Relaxed structures from a DFT study of the gas-phase ligand exchange ZrF4 + Si2H6 → ZrHF3 + SiH3SiH2F

They can include metastable forms and fragments. Learned potentials proposed many of the starting structures.

The products' complex (4 F, 6 H, 2 Si and 1 Zr atoms, singlet), relaxed in ωB97X-D3(BJ):
13
pbc="F F F"
Zr 1.703 -0.404 1.182
F 2.494 1.034 0.211
F -0.125 1.039 1.178
F 1.536 -0.23 3.071
F 2.947 -1.821 0.96
Si -1.49 0.64 0.297
H -2.251 1.913 0.328
H 0.256 -1.269 0.356
H -2.203 -0.385 1.088
Si -0.826 -0.033 -1.833
H -1.104 -1.477 -2.013
H 0.627 0.244 -1.964
H -1.564 0.75 -2.862
